Relaxed structures from a DFT study of an adlayer of atomic H on N/Ti-terminated TiN(100)

They can include metastable forms and reference structures, such as a clean host or a free molecule. Learned potentials proposed many of the starting structures, and made any amorphous part.

A slab (HN48Ti48), relaxed in rev-vdW-DF2 with the first 48 atoms held:
97
Lattice="10.7848 0 0 -4.148 9.9552 0 0 0 22.5" pbc="T T F"
N 0.01 0 6
Ti 2.084 0.415 6
N 4.158 0.83 6
Ti 6.232 1.244 6
N 8.306 1.659 6
Ti -0.405 2.074 6
N 1.669 2.489 6
Ti 3.743 2.904 6
N 5.817 3.318 6
Ti 7.891 3.733 6
N -0.82 4.148 6
Ti 1.254 4.563 6
N 3.328 4.978 6
Ti 5.402 5.392 6
N 7.476 5.807 6
Ti -1.234 6.222 6
N 0.84 6.637 6
Ti 2.914 7.052 6
N 4.988 7.466 6
Ti 7.062 7.881 6
N -1.649 8.296 6
Ti 0.425 8.711 6
N 2.499 9.126 6
Ti 4.573 9.54 6
Ti 0.01 0 8.115
N 2.084 0.415 8.115
Ti 4.158 0.83 8.115
N 6.232 1.244 8.115
Ti 8.306 1.659 8.115
N -0.405 2.074 8.115
Ti 1.669 2.489 8.115
N 3.743 2.904 8.115
Ti 5.817 3.318 8.115
N 7.891 3.733 8.115
Ti -0.82 4.148 8.115
N 1.254 4.563 8.115
Ti 3.328 4.978 8.115
N 5.402 5.392 8.115
Ti 7.476 5.807 8.115
N -1.234 6.222 8.115
Ti 0.84 6.637 8.115
N 2.914 7.052 8.115
Ti 4.988 7.466 8.115
N 7.062 7.881 8.115
Ti -1.649 8.296 8.115
N 0.425 8.711 8.115
Ti 2.499 9.126 8.115
N 4.573 9.54 8.115
N 0.011 -0.001 10.242
Ti 2.081 0.404 10.222
N 4.159 0.824 10.244
Ti 6.234 1.25 10.224
N 8.306 1.659 10.245
Ti -0.407 2.068 10.224
N 1.669 2.494 10.244
Ti 3.746 2.915 10.222
N 5.816 3.319 10.242
Ti 7.887 3.729 10.224
N -0.819 4.149 10.248
Ti 1.252 4.6 10.227
N 3.325 4.98 10.247
Ti 5.393 5.386 10.222
N 7.482 5.809 10.244
Ti -1.199 6.234 10.227
N 0.839 6.637 10.239
Ti 2.878 7.039 10.227
N 4.982 7.465 10.244
Ti 7.071 7.888 10.222
N -1.646 8.294 10.247
Ti 0.427 8.674 10.227
N 2.498 9.125 10.248
Ti 4.577 9.545 10.224
Ti 4.158 0.833 12.232
Ti 8.306 1.659 12.24
Ti 1.669 2.486 12.232
Ti 5.815 3.32 12.238
Ti -0.818 4.151 12.244
Ti 3.325 4.98 12.246
Ti 7.474 5.806 12.232
Ti 4.991 7.468 12.232
Ti -1.646 8.294 12.246
Ti 2.497 9.122 12.244
Ti -4.136 9.954 12.238
N 2.086 0.416 12.384
N 6.231 1.244 12.386
N -0.403 2.075 12.386
N 3.741 2.903 12.384
N 7.891 3.735 12.386
N 1.256 4.549 12.366
N 5.403 5.395 12.384
N -1.248 6.218 12.366
Ti 0.839 6.636 12.45
N 2.927 7.056 12.366
N 7.061 7.879 12.384
N 0.424 8.725 12.366
N 4.573 9.539 12.386
H 0.839 6.637 14.224

A slab (HN48Ti48), relaxed in rev-vdW-DF2 with the first 48 atoms held:
97
Lattice="10.7848 0 0 -4.148 9.9552 0 0 0 22.5" pbc="T T F"
N 0.01 0 6
Ti 2.084 0.415 6
N 4.158 0.83 6
Ti 6.232 1.244 6
N 8.306 1.659 6
Ti -0.405 2.074 6
N 1.669 2.489 6
Ti 3.743 2.904 6
N 5.817 3.318 6
Ti 7.891 3.733 6
N -0.82 4.148 6
Ti 1.254 4.563 6
N 3.328 4.978 6
Ti 5.402 5.392 6
N 7.476 5.807 6
Ti -1.234 6.222 6
N 0.84 6.637 6
Ti 2.914 7.052 6
N 4.988 7.466 6
Ti 7.062 7.881 6
N -1.649 8.296 6
Ti 0.425 8.711 6
N 2.499 9.126 6
Ti 4.573 9.54 6
Ti 0.01 0 8.115
N 2.084 0.415 8.115
Ti 4.158 0.83 8.115
N 6.232 1.244 8.115
Ti 8.306 1.659 8.115
N -0.405 2.074 8.115
Ti 1.669 2.489 8.115
N 3.743 2.904 8.115
Ti 5.817 3.318 8.115
N 7.891 3.733 8.115
Ti -0.82 4.148 8.115
N 1.254 4.563 8.115
Ti 3.328 4.978 8.115
N 5.402 5.392 8.115
Ti 7.476 5.807 8.115
N -1.234 6.222 8.115
Ti 0.84 6.637 8.115
N 2.914 7.052 8.115
Ti 4.988 7.466 8.115
N 7.062 7.881 8.115
Ti -1.649 8.296 8.115
N 0.425 8.711 8.115
Ti 2.499 9.126 8.115
N 4.573 9.54 8.115
Ti 2.084 0.415 10.212
N 4.157 0.828 10.238
Ti 6.235 1.249 10.228
N 8.306 1.663 10.242
Ti -0.414 2.08 10.221
N 1.671 2.487 10.241
Ti 3.752 2.906 10.224
N 5.821 3.32 10.242
Ti 7.891 3.733 10.185
N -0.823 4.146 10.242
Ti 1.246 4.561 10.224
N 3.327 4.979 10.241
Ti 5.412 5.386 10.221
N 7.476 5.803 10.242
Ti -1.237 6.217 10.228
N 0.841 6.638 10.238
Ti 2.914 7.051 10.212
N 4.986 7.467 10.241
Ti 7.063 7.872 10.224
N -1.648 8.298 10.238
Ti 0.425 8.711 10.21
N 2.498 9.124 10.238
Ti 4.572 9.549 10.224
N -4.136 9.954 10.241
Ti 4.155 0.816 12.23
Ti 8.321 1.573 12.234
Ti 1.684 2.477 12.234
Ti 5.732 3.299 12.234
Ti -0.734 4.168 12.234
Ti 3.314 4.99 12.234
Ti 7.462 5.894 12.234
Ti 0.842 6.651 12.23
Ti 4.971 7.475 12.234
Ti -1.637 8.304 12.23
Ti 2.487 9.118 12.23
Ti -4.121 9.946 12.234
N 2.086 0.413 12.383
N 6.234 1.247 12.399
N -0.406 2.075 12.391
N 3.74 2.902 12.393
N 1.258 4.564 12.393
N 5.404 5.392 12.391
N -1.236 6.22 12.399
N 2.912 7.053 12.383
N 7.062 7.885 12.393
N 0.425 8.711 12.382
N 4.573 9.537 12.393
N 7.891 3.733 12.644
H 7.891 3.733 13.683

A slab (H4N48Ti48), relaxed in rev-vdW-DF2 with the first 48 atoms held:
100
Lattice="10.7848 0 0 -4.148 9.9552 0 0 0 22.5" pbc="T T F"
N 0.01 0 6
Ti 2.084 0.415 6
N 4.158 0.83 6
Ti 6.232 1.244 6
N 8.306 1.659 6
Ti -0.405 2.074 6
N 1.669 2.489 6
Ti 3.743 2.904 6
N 5.817 3.318 6
Ti 7.891 3.733 6
N -0.82 4.148 6
Ti 1.254 4.563 6
N 3.328 4.978 6
Ti 5.402 5.392 6
N 7.476 5.807 6
Ti -1.234 6.222 6
N 0.84 6.637 6
Ti 2.914 7.052 6
N 4.988 7.466 6
Ti 7.062 7.881 6
N -1.649 8.296 6
Ti 0.425 8.711 6
N 2.499 9.126 6
Ti 4.573 9.54 6
Ti 0.01 0 8.115
N 2.084 0.415 8.115
Ti 4.158 0.83 8.115
N 6.232 1.244 8.115
Ti 8.306 1.659 8.115
N -0.405 2.074 8.115
Ti 1.669 2.489 8.115
N 3.743 2.904 8.115
Ti 5.817 3.318 8.115
N 7.891 3.733 8.115
Ti -0.82 4.148 8.115
N 1.254 4.563 8.115
Ti 3.328 4.978 8.115
N 5.402 5.392 8.115
Ti 7.476 5.807 8.115
N -1.234 6.222 8.115
Ti 0.84 6.637 8.115
N 2.914 7.052 8.115
Ti 4.988 7.466 8.115
N 7.062 7.881 8.115
Ti -1.649 8.296 8.115
N 0.425 8.711 8.115
Ti 2.499 9.126 8.115
N 4.573 9.54 8.115
Ti 2.083 0.414 10.216
N 4.157 0.83 10.231
Ti 6.226 1.248 10.213
N 8.306 1.659 10.23
Ti -0.4 2.07 10.213
N 1.67 2.488 10.231
Ti 3.744 2.905 10.216
N 5.819 3.327 10.243
Ti 7.886 3.761 10.216
N -0.813 4.143 10.235
Ti 1.26 4.559 10.213
N 3.335 4.983 10.243
N 7.479 5.806 10.248
Ti -1.262 6.215 10.216
N 0.84 6.637 10.23
Ti 2.942 7.058 10.216
N 4.986 7.468 10.249
N -1.656 8.291 10.243
Ti 0.42 8.714 10.213
N 2.492 9.13 10.235
Ti 4.577 9.512 10.216
N -4.14 9.947 10.243
Ti 5.427 5.43 10.262
Ti 7.036 7.843 10.262
Ti 0.014 0.09 12.23
Ti 4.15 0.835 12.226
Ti 8.306 1.659 12.216
Ti 1.677 2.484 12.226
Ti 5.813 3.228 12.23
Ti -0.768 4.114 12.232
Ti 3.246 4.939 12.23
Ti 0.839 6.637 12.215
Ti -1.567 8.334 12.23
Ti 2.447 9.16 12.232
N 2.084 0.415 12.383
N 6.229 1.243 12.39
N -0.402 2.075 12.39
N 3.743 2.903 12.383
N 7.904 3.708 12.376
N 1.254 4.559 12.39
N 5.378 5.357 12.444
Ti 7.642 5.697 12.372
N -1.206 6.22 12.376
N 2.884 7.054 12.376
Ti 4.821 7.577 12.373
N 7.086 7.917 12.444
N 0.425 8.714 12.39
N 4.559 9.566 12.376
H 5.578 5.656 13.434
H 6.886 7.617 13.434
H 7.408 5.851 14.149
H 5.055 7.424 14.15

A slab (H4N48Ti48), relaxed in rev-vdW-DF2 with the first 48 atoms held:
100
Lattice="10.7848 0 0 -4.148 9.9552 0 0 0 22.5" pbc="T T F"
N 0.01 0 6
Ti 2.084 0.415 6
N 4.158 0.83 6
Ti 6.232 1.244 6
N 8.306 1.659 6
Ti -0.405 2.074 6
N 1.669 2.489 6
Ti 3.743 2.904 6
N 5.817 3.318 6
Ti 7.891 3.733 6
N -0.82 4.148 6
Ti 1.254 4.563 6
N 3.328 4.978 6
Ti 5.402 5.392 6
N 7.476 5.807 6
Ti -1.234 6.222 6
N 0.84 6.637 6
Ti 2.914 7.052 6
N 4.988 7.466 6
Ti 7.062 7.881 6
N -1.649 8.296 6
Ti 0.425 8.711 6
N 2.499 9.126 6
Ti 4.573 9.54 6
Ti 0.01 0 8.115
N 2.084 0.415 8.115
Ti 4.158 0.83 8.115
N 6.232 1.244 8.115
Ti 8.306 1.659 8.115
N -0.405 2.074 8.115
Ti 1.669 2.489 8.115
N 3.743 2.904 8.115
Ti 5.817 3.318 8.115
N 7.891 3.733 8.115
Ti -0.82 4.148 8.115
N 1.254 4.563 8.115
Ti 3.328 4.978 8.115
N 5.402 5.392 8.115
Ti 7.476 5.807 8.115
N -1.234 6.222 8.115
Ti 0.84 6.637 8.115
N 2.914 7.052 8.115
Ti 4.988 7.466 8.115
N 7.062 7.881 8.115
Ti -1.649 8.296 8.115
N 0.425 8.711 8.115
Ti 2.499 9.126 8.115
N 4.573 9.54 8.115
N 0.009 0.003 10.241
Ti 2.046 0.414 10.22
N 4.15 0.827 10.232
Ti 6.239 1.251 10.222
N 8.307 1.658 10.24
N 1.669 2.487 10.243
Ti 3.742 2.904 10.224
N 5.825 3.323 10.242
Ti 1.232 4.557 10.221
N 3.329 4.981 10.233
Ti 5.414 5.388 10.215
N 7.479 5.808 10.239
Ti -1.23 6.202 10.226
N 0.841 6.643 10.235
Ti 2.911 7.051 10.203
N 4.985 7.465 10.236
Ti 7.059 7.894 10.221
N -1.651 8.296 10.236
Ti 0.416 8.712 10.2
N 2.497 9.123 10.231
Ti 4.601 9.551 10.225
Ti -0.41 2.068 10.258
Ti 7.931 3.734 10.257
N -0.812 4.14 10.254
Ti 4.163 0.811 12.221
Ti 8.214 1.544 12.223
Ti 1.765 2.497 12.233
Ti 5.729 3.315 12.233
Ti 3.323 5.004 12.221
Ti 7.438 5.891 12.226
Ti 0.857 6.676 12.23
Ti 4.958 7.467 12.231
Ti -1.627 8.296 12.229
Ti 2.476 9.101 12.217
N 2.094 0.423 12.357
N 6.215 1.233 12.391
N -0.426 2.112 12.42
N 3.743 2.906 12.396
Ti -0.705 4.285 12.376
N 1.276 4.581 12.39
N 5.399 5.395 12.379
N -1.236 6.249 12.382
N 2.913 7.055 12.375
N 7.062 7.874 12.398
N 0.422 8.714 12.375
N 4.551 9.528 12.364
Ti 6.681 9.845 12.388
N 7.834 3.719 12.468
H -0.362 1.796 13.426
H 8.296 3.778 13.429
H -0.038 0.222 14.163
H -1.024 4.089 14.157

A slab (H4N48Ti48), relaxed in rev-vdW-DF2 with the first 48 atoms held:
100
Lattice="10.7848 0 0 -4.148 9.9552 0 0 0 22.5" pbc="T T F"
N 0.01 0 6
Ti 2.084 0.415 6
N 4.158 0.83 6
Ti 6.232 1.244 6
N 8.306 1.659 6
Ti -0.405 2.074 6
N 1.669 2.489 6
Ti 3.743 2.904 6
N 5.817 3.318 6
Ti 7.891 3.733 6
N -0.82 4.148 6
Ti 1.254 4.563 6
N 3.328 4.978 6
Ti 5.402 5.392 6
N 7.476 5.807 6
Ti -1.234 6.222 6
N 0.84 6.637 6
Ti 2.914 7.052 6
N 4.988 7.466 6
Ti 7.062 7.881 6
N -1.649 8.296 6
Ti 0.425 8.711 6
N 2.499 9.126 6
Ti 4.573 9.54 6
Ti 0.01 0 8.115
N 2.084 0.415 8.115
Ti 4.158 0.83 8.115
N 6.232 1.244 8.115
Ti 8.306 1.659 8.115
N -0.405 2.074 8.115
Ti 1.669 2.489 8.115
N 3.743 2.904 8.115
Ti 5.817 3.318 8.115
N 7.891 3.733 8.115
Ti -0.82 4.148 8.115
N 1.254 4.563 8.115
Ti 3.328 4.978 8.115
N 5.402 5.392 8.115
Ti 7.476 5.807 8.115
N -1.234 6.222 8.115
Ti 0.84 6.637 8.115
N 2.914 7.052 8.115
Ti 4.988 7.466 8.115
N 7.062 7.881 8.115
Ti -1.649 8.296 8.115
N 0.425 8.711 8.115
Ti 2.499 9.126 8.115
N 4.573 9.54 8.115
N 0.009 0.001 10.242
Ti 2.046 0.409 10.218
N 4.154 0.828 10.231
Ti 6.26 1.255 10.22
N 1.664 2.486 10.244
Ti 3.748 2.911 10.223
N 5.82 3.319 10.238
N -0.818 4.139 10.245
Ti 1.25 4.564 10.223
N 3.33 4.983 10.233
Ti 5.41 5.386 10.215
N 7.477 5.804 10.242
Ti -1.233 6.224 10.223
N 0.842 6.643 10.229
Ti 2.911 7.05 10.203
N 4.987 7.467 10.238
Ti 7.062 7.905 10.222
N -1.65 8.3 10.236
Ti 0.416 8.708 10.2
N 2.499 9.124 10.236
Ti 4.599 9.566 10.224
N 8.309 1.652 10.25
Ti -0.432 2.038 10.264
Ti 7.902 3.696 10.255
Ti 4.167 0.815 12.214
Ti 1.761 2.502 12.229
Ti 5.723 3.326 12.228
Ti -0.737 4.273 12.227
Ti 3.322 5.004 12.226
Ti 7.448 5.889 12.228
Ti 0.857 6.668 12.223
Ti 4.961 7.468 12.23
Ti -1.62 8.299 12.233
Ti 2.471 9.095 12.225
N 2.101 0.422 12.352
N 6.208 1.237 12.374
Ti 8.204 1.513 12.364
N -0.396 2.138 12.449
N 3.744 2.906 12.396
N 1.268 4.578 12.39
N 5.401 5.398 12.38
N -1.229 6.24 12.394
N 2.914 7.055 12.375
N 7.065 7.873 12.396
N 0.425 8.714 12.375
N 4.554 9.521 12.374
Ti -4.083 9.847 12.398
N 7.886 3.793 12.46
H -0.462 1.792 13.445
H 7.999 3.333 13.421
H 8.245 1.908 14.144
H 0.048 0.164 14.167

A slab (H4N48Ti48), relaxed in rev-vdW-DF2 with the first 48 atoms held:
100
Lattice="10.7848 0 0 -4.148 9.9552 0 0 0 22.5" pbc="T T F"
N 0.01 0 6
Ti 2.084 0.415 6
N 4.158 0.83 6
Ti 6.232 1.244 6
N 8.306 1.659 6
Ti -0.405 2.074 6
N 1.669 2.489 6
Ti 3.743 2.904 6
N 5.817 3.318 6
Ti 7.891 3.733 6
N -0.82 4.148 6
Ti 1.254 4.563 6
N 3.328 4.978 6
Ti 5.402 5.392 6
N 7.476 5.807 6
Ti -1.234 6.222 6
N 0.84 6.637 6
Ti 2.914 7.052 6
N 4.988 7.466 6
Ti 7.062 7.881 6
N -1.649 8.296 6
Ti 0.425 8.711 6
N 2.499 9.126 6
Ti 4.573 9.54 6
Ti 0.01 0 8.115
N 2.084 0.415 8.115
Ti 4.158 0.83 8.115
N 6.232 1.244 8.115
Ti 8.306 1.659 8.115
N -0.405 2.074 8.115
Ti 1.669 2.489 8.115
N 3.743 2.904 8.115
Ti 5.817 3.318 8.115
N 7.891 3.733 8.115
Ti -0.82 4.148 8.115
N 1.254 4.563 8.115
Ti 3.328 4.978 8.115
N 5.402 5.392 8.115
Ti 7.476 5.807 8.115
N -1.234 6.222 8.115
Ti 0.84 6.637 8.115
N 2.914 7.052 8.115
Ti 4.988 7.466 8.115
N 7.062 7.881 8.115
Ti -1.649 8.296 8.115
N 0.425 8.711 8.115
Ti 2.499 9.126 8.115
N 4.573 9.54 8.115
Ti 2.083 0.454 10.217
N 4.155 0.83 10.243
Ti 6.221 1.237 10.222
N 8.313 1.661 10.24
Ti -0.368 2.09 10.217
N 1.668 2.489 10.231
Ti 3.709 2.894 10.23
Ti 7.893 3.775 10.225
N -0.817 4.145 10.246
Ti 1.256 4.523 10.225
N 7.475 5.808 10.243
Ti -1.266 6.202 10.216
N 0.84 6.634 10.24
Ti 2.952 7.062 10.227
N 4.99 7.465 10.244
Ti 7.036 7.842 10.236
N -1.653 8.3 10.246
Ti 0.431 8.724 10.212
N 2.498 9.125 10.241
Ti 4.572 9.506 10.217
N -4.137 9.952 10.25
N 5.814 3.323 10.252
N 3.334 4.98 10.255
Ti 5.432 5.434 10.259
Ti 0.025 0.011 12.245
Ti 4.143 0.82 12.242
Ti 8.32 1.649 12.217
Ti 5.836 3.235 12.233
Ti -0.799 4.128 12.25
Ti 3.242 4.956 12.244
Ti 0.825 6.652 12.218
Ti -1.646 8.31 12.232
Ti 2.475 9.136 12.24
N 7.898 3.709 12.348
N 2.084 0.4 12.361
N 6.232 1.24 12.388
N -0.416 2.066 12.36
Ti 1.662 2.468 12.443
N 3.753 2.901 12.362
N 1.248 4.574 12.369
N 5.375 5.349 12.45
Ti 7.592 5.816 12.409
N -1.217 6.226 12.377
N 2.89 7.048 12.351
Ti 4.952 7.576 12.41
N 7.073 7.897 12.356
N 0.42 8.709 12.377
N 4.57 9.557 12.379
H 5.566 5.634 13.453
H 1.668 2.477 14.207
H 7.412 5.715 14.169
H 4.931 7.371 14.17

A slab (H6N48Ti48), relaxed in rev-vdW-DF2 with the first 48 atoms held:
102
Lattice="10.7848 0 0 -4.148 9.9552 0 0 0 22.5" pbc="T T F"
N 0.01 0 6
Ti 2.084 0.415 6
N 4.158 0.83 6
Ti 6.232 1.244 6
N 8.306 1.659 6
Ti -0.405 2.074 6
N 1.669 2.489 6
Ti 3.743 2.904 6
N 5.817 3.318 6
Ti 7.891 3.733 6
N -0.82 4.148 6
Ti 1.254 4.563 6
N 3.328 4.978 6
Ti 5.402 5.392 6
N 7.476 5.807 6
Ti -1.234 6.222 6
N 0.84 6.637 6
Ti 2.914 7.052 6
N 4.988 7.466 6
Ti 7.062 7.881 6
N -1.649 8.296 6
Ti 0.425 8.711 6
N 2.499 9.126 6
Ti 4.573 9.54 6
Ti 0.01 0 8.115
N 2.084 0.415 8.115
Ti 4.158 0.83 8.115
N 6.232 1.244 8.115
Ti 8.306 1.659 8.115
N -0.405 2.074 8.115
Ti 1.669 2.489 8.115
N 3.743 2.904 8.115
Ti 5.817 3.318 8.115
N 7.891 3.733 8.115
Ti -0.82 4.148 8.115
N 1.254 4.563 8.115
Ti 3.328 4.978 8.115
N 5.402 5.392 8.115
Ti 7.476 5.807 8.115
N -1.234 6.222 8.115
Ti 0.84 6.637 8.115
N 2.914 7.052 8.115
Ti 4.988 7.466 8.115
N 7.062 7.881 8.115
Ti -1.649 8.296 8.115
N 0.425 8.711 8.115
Ti 2.499 9.126 8.115
N 4.573 9.54 8.115
Ti 2.084 0.41 10.207
N 4.157 0.831 10.227
Ti 6.229 1.246 10.218
N 8.304 1.665 10.224
Ti -0.404 2.072 10.205
N 1.668 2.484 10.229
Ti 3.741 2.928 10.211
N 5.817 3.326 10.246
Ti 7.879 3.764 10.209
N -0.815 4.144 10.23
Ti 1.278 4.565 10.211
N 3.337 4.98 10.246
N 7.469 5.804 10.247
Ti -1.254 6.218 10.219
N 0.847 6.634 10.237
N 4.988 7.468 10.234
N -1.656 8.292 10.237
Ti 0.429 8.702 10.214
N 2.496 9.122 10.239
Ti 4.577 9.52 10.211
N -4.135 9.952 10.238
Ti 5.396 5.426 10.276
Ti 2.957 7.029 10.26
Ti 7.036 7.844 10.262
Ti 0.018 0.101 12.228
Ti 4.139 0.833 12.216
Ti 8.315 1.671 12.21
Ti 1.656 2.463 12.224
Ti 5.829 3.228 12.237
Ti -0.781 4.113 12.223
Ti 0.767 6.625 12.22
Ti -1.578 8.343 12.224
Ti 2.444 9.218 12.232
Ti 4.949 7.648 12.336
N 2.082 0.414 12.377
N 6.229 1.25 12.395
N -0.405 2.081 12.384
N 3.74 2.874 12.378
N 7.901 3.711 12.374
N 1.236 4.549 12.371
Ti 3.236 4.812 12.37
N 5.408 5.362 12.414
Ti 7.628 5.692 12.37
N -1.212 6.218 12.382
N 0.426 8.714 12.386
N 4.565 9.591 12.371
N 2.885 7.088 12.456
N 7.075 7.93 12.457
H 5.349 5.643 13.423
H 3.104 6.762 13.443
H 7.019 7.531 13.441
H 3.315 5.097 14.141
H 7.438 5.937 14.141
H 4.986 7.451 14.118

A slab (H6N48Ti48), relaxed in rev-vdW-DF2 with the first 48 atoms held:
102
Lattice="10.7848 0 0 -4.148 9.9552 0 0 0 22.5" pbc="T T F"
N 0.01 0 6
Ti 2.084 0.415 6
N 4.158 0.83 6
Ti 6.232 1.244 6
N 8.306 1.659 6
Ti -0.405 2.074 6
N 1.669 2.489 6
Ti 3.743 2.904 6
N 5.817 3.318 6
Ti 7.891 3.733 6
N -0.82 4.148 6
Ti 1.254 4.563 6
N 3.328 4.978 6
Ti 5.402 5.392 6
N 7.476 5.807 6
Ti -1.234 6.222 6
N 0.84 6.637 6
Ti 2.914 7.052 6
N 4.988 7.466 6
Ti 7.062 7.881 6
N -1.649 8.296 6
Ti 0.425 8.711 6
N 2.499 9.126 6
Ti 4.573 9.54 6
Ti 0.01 0 8.115
N 2.084 0.415 8.115
Ti 4.158 0.83 8.115
N 6.232 1.244 8.115
Ti 8.306 1.659 8.115
N -0.405 2.074 8.115
Ti 1.669 2.489 8.115
N 3.743 2.904 8.115
Ti 5.817 3.318 8.115
N 7.891 3.733 8.115
Ti -0.82 4.148 8.115
N 1.254 4.563 8.115
Ti 3.328 4.978 8.115
N 5.402 5.392 8.115
Ti 7.476 5.807 8.115
N -1.234 6.222 8.115
Ti 0.84 6.637 8.115
N 2.914 7.052 8.115
Ti 4.988 7.466 8.115
N 7.062 7.881 8.115
Ti -1.649 8.296 8.115
N 0.425 8.711 8.115
Ti 2.499 9.126 8.115
N 4.573 9.54 8.115
N 0.019 0.003 10.237
Ti 2.124 0.424 10.207
N 4.158 0.83 10.226
Ti 6.195 1.233 10.227
N 8.302 1.664 10.232
Ti -0.399 2.087 10.2
N 1.668 2.481 10.239
Ti 3.744 2.893 10.221
Ti 7.877 3.776 10.219
N -0.821 4.148 10.234
Ti 1.272 4.556 10.216
N 3.335 4.973 10.25
N 7.465 5.807 10.243
Ti -1.256 6.213 10.221
N 0.841 6.64 10.246
N 4.99 7.468 10.247
Ti 7.047 7.841 10.22
N -1.65 8.296 10.243
Ti 0.433 8.739 10.221
N 2.499 9.119 10.247
Ti 4.566 9.508 10.213
N 5.816 3.325 10.258
Ti 5.395 5.43 10.272
Ti 2.954 7.035 10.258
Ti 0.031 0.037 12.22
Ti 8.333 1.661 12.211
Ti 1.643 2.446 12.24
Ti -0.812 4.121 12.23
Ti 0.755 6.634 12.225
Ti -1.656 8.319 12.241
Ti 2.461 9.209 12.242
Ti 5.85 3.232 12.252
N 7.894 3.713 12.348
N 2.072 0.407 12.358
Ti 4.128 0.815 12.431
N 6.244 1.248 12.374
N -0.408 2.071 12.372
N 3.732 2.885 12.363
N 1.229 4.545 12.372
Ti 3.223 4.817 12.376
N 5.398 5.367 12.417
Ti 7.591 5.796 12.422
N -1.223 6.221 12.389
N 2.873 7.074 12.422
Ti 5.085 7.626 12.371
N 7.079 7.908 12.365
N 0.424 8.695 12.355
N 4.577 9.571 12.367
H 5.319 5.59 13.441
H 3.202 6.876 13.41
H 3.337 5.079 14.132
H 4.856 7.419 14.124
H 4.147 0.803 14.192
H 7.448 5.707 14.177

A slab (H6N48Ti48), relaxed in rev-vdW-DF2 with the first 48 atoms held:
102
Lattice="10.7848 0 0 -4.148 9.9552 0 0 0 22.5" pbc="T T F"
N 0.01 0 6
Ti 2.084 0.415 6
N 4.158 0.83 6
Ti 6.232 1.244 6
N 8.306 1.659 6
Ti -0.405 2.074 6
N 1.669 2.489 6
Ti 3.743 2.904 6
N 5.817 3.318 6
Ti 7.891 3.733 6
N -0.82 4.148 6
Ti 1.254 4.563 6
N 3.328 4.978 6
Ti 5.402 5.392 6
N 7.476 5.807 6
Ti -1.234 6.222 6
N 0.84 6.637 6
Ti 2.914 7.052 6
N 4.988 7.466 6
Ti 7.062 7.881 6
N -1.649 8.296 6
Ti 0.425 8.711 6
N 2.499 9.126 6
Ti 4.573 9.54 6
Ti 0.01 0 8.115
N 2.084 0.415 8.115
Ti 4.158 0.83 8.115
N 6.232 1.244 8.115
Ti 8.306 1.659 8.115
N -0.405 2.074 8.115
Ti 1.669 2.489 8.115
N 3.743 2.904 8.115
Ti 5.817 3.318 8.115
N 7.891 3.733 8.115
Ti -0.82 4.148 8.115
N 1.254 4.563 8.115
Ti 3.328 4.978 8.115
N 5.402 5.392 8.115
Ti 7.476 5.807 8.115
N -1.234 6.222 8.115
Ti 0.84 6.637 8.115
N 2.914 7.052 8.115
Ti 4.988 7.466 8.115
N 7.062 7.881 8.115
Ti -1.649 8.296 8.115
N 0.425 8.711 8.115
Ti 2.499 9.126 8.115
N 4.573 9.54 8.115
N 0.01 0.003 10.233
Ti 2.055 0.403 10.207
N 4.155 0.827 10.227
Ti 6.238 1.248 10.217
N 8.306 1.664 10.233
Ti -0.404 2.046 10.201
N 1.668 2.484 10.233
Ti 3.746 2.927 10.209
N 5.817 3.324 10.242
Ti 7.879 3.739 10.214
N -0.816 4.142 10.226
Ti 1.281 4.568 10.212
N 3.331 4.977 10.244
N 7.469 5.813 10.249
Ti -1.239 6.231 10.222
N 0.849 6.634 10.237
N 4.987 7.473 10.238
N -1.656 8.297 10.236
Ti 0.425 8.695 10.212
N 2.5 9.123 10.244
Ti 4.604 9.535 10.217
Ti 5.371 5.415 10.262
Ti 2.95 7.025 10.257
Ti 7.027 7.908 10.261
Ti 4.141 0.832 12.211
Ti 8.313 1.671 12.227
Ti 1.664 2.466 12.228
Ti 5.835 3.226 12.235
Ti -0.792 4.121 12.211
Ti 7.593 5.726 12.229
Ti 0.763 6.62 12.225
Ti -1.573 8.33 12.224
Ti 2.445 9.215 12.231
N 2.1 0.414 12.348
Ti 4.954 7.628 12.335
Ti 0.03 0.134 12.388
N 6.231 1.245 12.394
N -0.406 2.093 12.377
N 3.741 2.87 12.378
N 7.896 3.723 12.384
N 1.234 4.549 12.371
Ti 3.236 4.807 12.363
N 5.435 5.348 12.434
N -1.226 6.214 12.394
N 0.429 8.714 12.386
N 4.56 9.572 12.365
N 2.89 7.082 12.454
N 7.094 7.843 12.464
H 5.22 5.681 13.413
H 3.092 6.759 13.444
H 6.924 8.165 13.462
H 3.32 5.093 14.139
H 4.993 7.336 14.114
H -4.025 9.836 14.158
